Relaxed structures: H2Ca2O3

A uniaxial stress strained H2Ca2O3 along [11-20]. Positive strain is tensile. Indices refer to the conventional cell of the ordered crystal (P-3m1). The atoms and the rest of the lattice relaxed, so that the only stress is the imposed one.

H2Ca2O3 (P-3m1), relaxed in r2SCAN+rVV10 (VASP):
{"group": "P-3m1", "cell": {"a": 3.473, "c": 7.87}, "sites": [["Ca", "2d", "1/3", "2/3", 0.1749], ["H", "2d", "1/3", "2/3", 0.5517], ["O", "1a", 0, 0, 0], ["O", "2d", "1/3", "2/3", 0.6743]]}

H2Ca2O3 (P-3m1), -1.6% uniaxial strain along [11-20], relaxed in r2SCAN+rVV10 (VASP):
{"group": "C2/m", "cell": {"a": 6.045, "b": 3.418, "c": 7.886, "beta": 90.31}, "sites": [["Ca", "4i", 0.1646, 0.5, 0.8249], ["H", "4i", 0.1665, 0.5, 0.449], ["O", "2a", 0, 0, 0], ["O", "4i", 0.1669, 0.5, 0.3267]]}

H2Ca2O3 (P-3m1), -1.6% uniaxial strain along [11-20], relaxed in rev-vdW-DF2 (VASP):
{"group": "C2/m", "cell": {"a": 6.065, "b": 3.429, "c": 7.983, "beta": 90.18}, "sites": [["Ca", "4i", 0.1648, 0.5, 0.8268], ["H", "4i", 0.1659, 0.5, 0.4446], ["O", "2a", 0, 0, 0], ["O", "4i", 0.1662, 0.5, 0.3226]]}

H2Ca2O3 (P-3m1), -0.8% uniaxial strain along [11-20], relaxed in r2SCAN+rVV10 (VASP):
{"group": "C2/m", "cell": {"a": 6.031, "b": 3.446, "c": 7.878, "beta": 90.16}, "sites": [["Ca", "4i", 0.1656, 0.5, 0.825], ["H", "4i", 0.1666, 0.5, 0.4486], ["O", "2a", 0, 0, 0], ["O", "4i", 0.1668, 0.5, 0.3262]]}

H2Ca2O3 (P-3m1), -0.8% uniaxial strain along [11-20], relaxed in rev-vdW-DF2 (VASP):
{"group": "C2/m", "cell": {"a": 6.05, "b": 3.456, "c": 7.975, "beta": 90.09}, "sites": [["Ca", "4i", 0.1657, 0.5, 0.8269], ["H", "4i", 0.1663, 0.5, 0.4443], ["O", "2a", 0, 0, 0], ["O", "4i", 0.1664, 0.5, 0.3222]]}

H2Ca2O3 (P-3m1), +0.8% uniaxial strain along [11-20], relaxed in r2SCAN+rVV10 (VASP):
{"group": "C2/m", "cell": {"a": 6.001, "b": 3.501, "c": 7.863, "beta": 90.15}, "sites": [["Ca", "4i", 0.1678, 0.5, 0.1748], ["H", "4i", 0.1667, 0.5, 0.5521], ["O", "2a", 0, 0, 0], ["O", "4i", 0.1666, 0.5, 0.6747]]}

H2Ca2O3 (P-3m1), +0.8% uniaxial strain along [11-20], relaxed in rev-vdW-DF2 (VASP):
{"group": "C2/m", "cell": {"a": 6.02, "b": 3.512, "c": 7.96, "beta": 90.09}, "sites": [["Ca", "4i", 0.1676, 0.5, 0.173], ["H", "4i", 0.1671, 0.5, 0.5564], ["O", "2a", 0, 0, 0], ["O", "4i", 0.1669, 0.5, 0.6787]]}

H2Ca2O3 (P-3m1), +1.6% uniaxial strain along [11-20], relaxed in r2SCAN+rVV10 (VASP):
{"group": "C2/m", "cell": {"a": 5.986, "b": 3.529, "c": 7.856, "beta": 90.35}, "sites": [["Ca", "4i", 0.1691, 0.5, 0.1747], ["H", "4i", 0.1663, 0.5, 0.5525], ["O", "2a", 0, 0, 0], ["O", "4i", 0.166, 0.5, 0.6752]]}

H2Ca2O3 (P-3m1), +1.6% uniaxial strain along [11-20], relaxed in rev-vdW-DF2 (VASP):
{"group": "C2/m", "cell": {"a": 6.006, "b": 3.54, "c": 7.957, "beta": 90.17}, "sites": [["Ca", "4i", 0.1687, 0.5, 0.1728], ["H", "4i", 0.1674, 0.5, 0.557], ["O", "2a", 0, 0, 0], ["O", "4i", 0.1671, 0.5, 0.6794]]}

H2Ca2O3 (P-3m1), +1.6% uniaxial strain along [11-20], other dimensions held, relaxed in r2SCAN+rVV10 (VASP):
{"group": "C2/m", "cell": {"a": 6.016, "b": 3.529, "c": 7.871, "beta": 90.0}, "sites": [["Ca", "4i", 0.1675, 0.5, 0.8257], ["H", "4i", 0.1681, 0.5, 0.4463], ["O", "2a", 0, 0, 0], ["O", "4i", 0.168, 0.5, 0.3237]]}

H2Ca2O3 (P-3m1), +1.6% uniaxial strain along [11-20], other dimensions held, relaxed in rev-vdW-DF2 (VASP):
{"group": "C2/m", "cell": {"a": 6.035, "b": 3.54, "c": 7.968, "beta": 90.0}, "sites": [["Ca", "4i", 0.1678, 0.5, 0.8275], ["H", "4i", 0.168, 0.5, 0.442], ["O", "2a", 0, 0, 0], ["O", "4i", 0.1678, 0.5, 0.3197]]}
